Relaxed crystal structures

LaAl2Ge2 (P-3m1), relaxed in PBEsol:
{"group": "P-3m1", "cell": {"a": 4.271, "c": 6.958}, "sites": [["La", "1a", 0, 0, 0], ["Al", "2d", "1/3", "2/3", 0.6383], ["Ge", "2d", "1/3", "2/3", 0.2685]]}

La6Ru3I2 (C2/m), relaxed in r2SCAN:
{"group": "C2/m", "cell": {"a": 7.243, "b": 12.564, "c": 8.759, "beta": 106.39}, "sites": [["La", "4i", 0.764, 0, 0.3247], ["La", "8j", 0.7775, 0.3285, 0.3211], ["Ru", "2d", 0, 0.5, 0.5], ["Ru", "4h", 0, 0.1707, 0.5], ["I", "4g", 0, 0.335, 0]]}
